Relaxed structures from a DFT study of SiC adsorbed on Al/Ni-terminated NiAl(110)

They can include metastable forms and reference structures, such as a clean host or a free molecule. Learned potentials proposed many of the starting structures, and made any amorphous part.

A slab (Al32CNi32Si), relaxed in rev-vdW-DF2 with the first 32 atoms held:
66
Lattice="9.9787 0 0 -3.3262 9.408 0 0 0 22.5" pbc="T T F"
Ni 0 0 6
Al 2.495 0 6
Ni 4.989 0 6
Al 7.484 0 6
Al -0.832 2.352 6
Ni 1.663 2.352 6
Al 4.158 2.352 6
Ni 6.652 2.352 6
Ni -1.663 4.704 6
Al 0.832 4.704 6
Ni 3.326 4.704 6
Al 5.821 4.704 6
Al -2.495 7.056 6
Ni 0 7.056 6
Al 2.495 7.056 6
Ni 4.989 7.056 6
Al 0.832 1.176 8.037
Ni 3.326 1.176 8.037
Al 5.821 1.176 8.037
Ni 8.316 1.176 8.037
Ni 0 3.528 8.037
Al 2.495 3.528 8.037
Ni 4.989 3.528 8.037
Al 7.484 3.528 8.037
Al -0.832 5.88 8.037
Ni 1.663 5.88 8.037
Al 4.158 5.88 8.037
Ni 6.653 5.88 8.037
Ni -1.663 8.232 8.037
Al 0.832 8.232 8.037
Ni 3.326 8.232 8.037
Al 5.821 8.232 8.037
Al 2.505 0.005 10.037
Ni 9.972 0.009 10.039
Ni 1.643 2.35 10.021
Al 9.133 2.353 10.044
Ni 4.996 7.039 10.044
Al -2.467 7.09 10.009
Ni 0.038 7.057 10.018
Al 2.515 7.05 10.04
Ni 1.683 9.392 10.027
Al 4.153 2.339 10.052
Ni 6.651 2.352 10.052
Al 0.827 4.692 10.054
Ni 3.342 4.7 10.053
Al 5.821 4.7 10.132
Ni 8.284 4.703 10.083
Al 4.166 9.399 10.066
Ni 3.317 1.138 11.979
Ni 8.314 1.201 11.988
Ni -0.055 3.499 11.986
Ni 1.703 5.866 11.956
Ni 6.949 6.068 12.025
Ni 3.365 8.181 11.991
Ni -1.604 8.274 11.966
Ni 4.847 3.309 12.137
Al 5.832 1.087 12.175
Al 0.829 1.169 12.181
Al 2.415 3.484 12.164
Al 7.416 3.538 12.211
Al 4.139 5.824 12.152
Al -0.695 5.894 12.162
Al 0.865 8.22 12.171
Al 5.839 8.251 12.189
C 5.795 4.732 12.962
Si 5.879 6.115 14.155

A slab (Al32CNi32Si), relaxed in rev-vdW-DF2 with the first 32 atoms held:
66
Lattice="9.9787 0 0 -3.3262 9.408 0 0 0 22.5" pbc="T T F"
Ni 0 0 6
Al 2.495 0 6
Ni 4.989 0 6
Al 7.484 0 6
Al -0.832 2.352 6
Ni 1.663 2.352 6
Al 4.158 2.352 6
Ni 6.652 2.352 6
Ni -1.663 4.704 6
Al 0.832 4.704 6
Ni 3.326 4.704 6
Al 5.821 4.704 6
Al -2.495 7.056 6
Ni 0 7.056 6
Al 2.495 7.056 6
Ni 4.989 7.056 6
Al 0.832 1.176 8.037
Ni 3.326 1.176 8.037
Al 5.821 1.176 8.037
Ni 8.316 1.176 8.037
Ni 0 3.528 8.037
Al 2.495 3.528 8.037
Ni 4.989 3.528 8.037
Al 7.484 3.528 8.037
Al -0.832 5.88 8.037
Ni 1.663 5.88 8.037
Al 4.158 5.88 8.037
Ni 6.653 5.88 8.037
Ni -1.663 8.232 8.037
Al 0.832 8.232 8.037
Ni 3.326 8.232 8.037
Al 5.821 8.232 8.037
Ni 0.009 0.004 10.04
Al 4.156 2.335 10.04
Ni 6.652 2.359 10.05
Al 0.833 4.704 10.047
Al 2.491 7.046 10.039
Ni -0.014 7.066 10.015
Al -0.834 9.406 10.038
Ni 1.664 9.384 10.013
Al 4.174 9.406 10.034
Al -0.816 2.352 10.053
Ni 1.688 2.369 10.073
Ni 3.319 4.689 10.051
Al 5.827 4.71 10.077
Ni 8.311 4.712 10.064
Ni 4.995 7.03 10.05
Al 7.48 7.056 10.071
Ni 3.321 1.124 11.948
Ni 1.615 5.9 11.94
Ni 3.343 8.245 11.938
Ni 8.361 1.146 11.976
Ni 5.115 3.346 11.97
Ni 0.035 3.527 11.983
Ni -1.638 8.252 11.976
Al 5.867 1.09 12.135
Ni 6.703 5.898 12.087
Al 4.088 5.951 12.137
Al 0.855 1.173 12.189
Al 7.561 3.476 12.164
Al -0.806 5.893 12.165
Al 0.845 8.229 12.165
Al 5.839 8.224 12.167
Al 2.493 3.544 12.345
C 4.048 4.248 13.337
Si 5.672 4.807 13.889

A slab (Al32CNi32Si), relaxed in rev-vdW-DF2 with the first 32 atoms held:
66
Lattice="9.9787 0 0 -3.3262 9.408 0 0 0 22.5" pbc="T T F"
Ni 0 0 6
Al 2.495 0 6
Ni 4.989 0 6
Al 7.484 0 6
Al -0.832 2.352 6
Ni 1.663 2.352 6
Al 4.158 2.352 6
Ni 6.652 2.352 6
Ni -1.663 4.704 6
Al 0.832 4.704 6
Ni 3.326 4.704 6
Al 5.821 4.704 6
Al -2.495 7.056 6
Ni 0 7.056 6
Al 2.495 7.056 6
Ni 4.989 7.056 6
Al 0.832 1.176 8.037
Ni 3.326 1.176 8.037
Al 5.821 1.176 8.037
Ni 8.316 1.176 8.037
Ni 0 3.528 8.037
Al 2.495 3.528 8.037
Ni 4.989 3.528 8.037
Al 7.484 3.528 8.037
Al -0.832 5.88 8.037
Ni 1.663 5.88 8.037
Al 4.158 5.88 8.037
Ni 6.653 5.88 8.037
Ni -1.663 8.232 8.037
Al 0.832 8.232 8.037
Ni 3.326 8.232 8.037
Al 5.821 8.232 8.037
Ni 4.984 0.02 10.033
Al 7.486 0.02 10.033
Ni 9.977 0.002 10.031
Al 9.129 2.344 10.033
Ni 1.65 2.365 10.042
Ni 6.636 2.364 10.042
Ni 3.3 4.722 10.026
Ni 8.295 4.702 10.033
Al -2.491 7.063 10.047
Ni 4.973 7.064 10.042
Al -0.837 9.402 10.047
Al 4.151 2.375 10.074
Al 0.817 4.711 10.073
Al 5.797 4.703 10.074
Ni 0.027 7.037 10.079
Al 2.483 7.067 10.073
Ni -0.081 3.481 11.947
Ni 3.344 8.324 11.947
Ni 3.294 1.147 11.969
Ni 8.303 1.185 11.978
Ni 6.669 5.92 11.969
Ni -1.677 8.242 11.983
Al 2.414 3.445 12.126
Ni 5.027 3.501 12.078
Ni 1.63 5.903 12.098
Al 4.209 5.983 12.126
Al 0.804 1.163 12.184
Al 5.81 1.183 12.163
Al 7.473 3.536 12.163
Al -0.862 5.883 12.159
Al 0.818 8.259 12.159
Al 5.824 8.262 12.184
C 2.807 5.071 13.297
Si 4.103 4.155 14.139
